Relaxed surfaces of Hf2Mn (Fd-3m)

Miller indices refer to the conventional cell with roughly a = 12.2 Å. A slab's termination, or an adsorbate's site, needn't be the most stable one. Unless it was free, the lattice is the bulk crystal's, which may come from another functional.

A (111) slab (32 Hf and 16 Mn atoms, net moment 11.7 μB), relaxed in RPBE with the first 24 atoms held:
48
Lattice="8.6189 0 0 4.3028 7.4681 0 0 0 27.4993" pbc="T T F"
Hf 3.751 2.811 6.524
Hf 9.173 2.811 6.522
Hf 10.77 5.581 6.524
Hf 6.463 1.245 6.564
Hf 6.46 4.335 7.267
Hf 4.823 7.167 7.267
Hf 8.09 7.166 7.262
Mn 4.987 2.103 8.553
Mn 7.94 2.098 8.563
Mn 10.773 7.005 8.553
Hf 2.155 1.824 8.966
Hf 3.803 4.688 8.97
Hf 9.117 4.691 8.966
Mn 6.466 6.228 9.202
Hf 0 0 10.224
Hf 4.309 0 10.224
Hf 6.461 3.734 10.224
Mn 6.467 1.247 11.156
Hf 3.778 2.793 11.534
Hf 9.136 2.79 11.529
Hf 10.767 5.613 11.534
Mn 2.157 0.462 11.71
Mn 4.976 5.367 11.702
Mn 7.938 5.372 11.71
Hf 4.825 0.298 13.29
Hf 8.094 0.293 13.286
Hf 6.452 3.133 13.286
Hf 6.449 6.218 13.784
Hf 2.145 1.844 14.234
Hf 3.779 4.675 14.209
Hf 9.129 4.672 14.234
Mn 6.448 4.324 15.65
Mn 4.807 7.163 15.65
Mn 8.086 7.164 15.648
Hf 4.775 2.209 16.032
Hf 8.094 2.187 15.993
Hf 10.758 6.769 16.032
Mn 2.152 3.734 16.434
Hf 2.154 0.79 17.31
Hf 4.677 5.194 17.331
Hf 8.22 5.206 17.31
Mn 9.435 2.962 18.535
Hf 4.898 0.34 18.605
Hf 8.03 0.376 18.576
Mn 3.584 2.908 18.596
Hf 6.493 3.036 18.576
Mn 10.77 5.387 18.596
Mn 6.435 6.21 19.398

A (111) slab (32 Hf and 16 Mn atoms, net moment 12.5 μB), relaxed in RPBE with the first 24 atoms held:
48
Lattice="8.6189 0 0 4.3028 7.4681 0 0 0 27.4993" pbc="T T F"
Mn 6.444 6.215 5.612
Hf 4.904 0.344 6.403
Hf 8.034 0.379 6.437
Mn 3.589 2.91 6.421
Hf 6.497 3.038 6.437
Mn 10.774 5.391 6.421
Mn 9.438 2.964 6.481
Hf 2.159 0.792 7.704
Hf 4.683 5.197 7.677
Hf 8.225 5.209 7.704
Mn 2.157 3.737 8.579
Hf 4.777 2.21 8.975
Hf 8.103 2.192 9.014
Hf 10.76 6.77 8.975
Mn 6.452 4.34 9.365
Mn 4.824 7.158 9.365
Mn 8.075 7.158 9.37
Hf 2.148 1.851 10.807
Hf 3.779 4.675 10.802
Hf 9.137 4.671 10.807
Hf 6.454 6.221 11.256
Hf 4.827 0.299 11.71
Hf 8.088 0.302 11.706
Hf 6.457 3.123 11.706
Mn 4.964 5.359 13.339
Mn 2.172 0.466 13.351
Hf 3.78 2.81 13.445
Mn 7.949 5.383 13.351
Hf 10.783 5.607 13.445
Hf 9.142 2.793 13.458
Mn 6.485 1.257 13.798
Hf 8.558 0.028 14.818
Hf 4.397 0.051 14.822
Hf 6.455 3.667 14.818
Mn 6.482 6.237 15.783
Hf 2.163 1.817 16.038
Hf 3.805 4.69 16.045
Hf 9.115 4.701 16.038
Mn 4.997 2.11 16.519
Mn 7.948 2.103 16.5
Mn 10.784 7.011 16.519
Hf 6.467 4.337 17.752
Hf 4.829 7.172 17.752
Hf 8.096 7.17 17.759
Hf 6.472 1.25 18.498
Hf 3.751 2.816 18.506
Hf 9.185 2.818 18.497
Hf 10.773 5.578 18.506

A (111) slab with N added as an adsorbate (32 Hf, 16 Mn and 1 N atoms, net moment 12.7 μB), relaxed in RPBE with the first 24 atoms held:
49
Lattice="8.6189 0 0 4.3028 7.4681 0 0 0 27.4993" pbc="T T F"
Mn 6.444 6.215 5.612
Hf 4.904 0.344 6.403
Hf 8.034 0.379 6.437
Mn 3.589 2.91 6.421
Hf 6.497 3.038 6.437
Mn 10.774 5.391 6.421
Mn 9.438 2.964 6.481
Hf 2.159 0.792 7.704
Hf 4.683 5.197 7.677
Hf 8.225 5.209 7.704
Mn 2.157 3.737 8.579
Hf 4.777 2.21 8.975
Hf 8.103 2.192 9.014
Hf 10.76 6.77 8.975
Mn 6.452 4.34 9.365
Mn 4.824 7.158 9.365
Mn 8.075 7.158 9.37
Hf 2.148 1.851 10.807
Hf 3.779 4.675 10.802
Hf 9.137 4.671 10.807
Hf 6.454 6.221 11.256
Hf 4.827 0.299 11.71
Hf 8.088 0.302 11.706
Hf 6.457 3.123 11.706
Mn 2.166 0.48 13.342
Mn 4.95 5.368 13.32
Mn 7.967 5.385 13.326
Hf 3.781 2.809 13.446
Hf 9.14 2.794 13.455
Hf 10.78 5.606 13.451
Mn 6.48 1.262 13.859
Hf 4.372 0.033 14.825
Hf 8.575 0.016 14.824
Hf 6.456 3.721 14.779
Mn 6.476 6.237 15.771
Hf 2.16 1.81 16.02
Hf 9.116 4.684 16.047
Hf 3.806 4.677 16.052
Mn 7.916 2.116 16.437
Mn 5.024 2.123 16.451
Mn 10.779 6.983 16.482
Hf 6.465 4.28 17.7
Hf 4.893 7.186 17.79
Hf 8.032 7.186 17.791
N 2.159 1.256 18.336
Hf 6.47 1.198 18.431
Hf 3.73 2.77 18.531
Hf 9.206 2.77 18.525
Hf 10.774 5.546 18.502
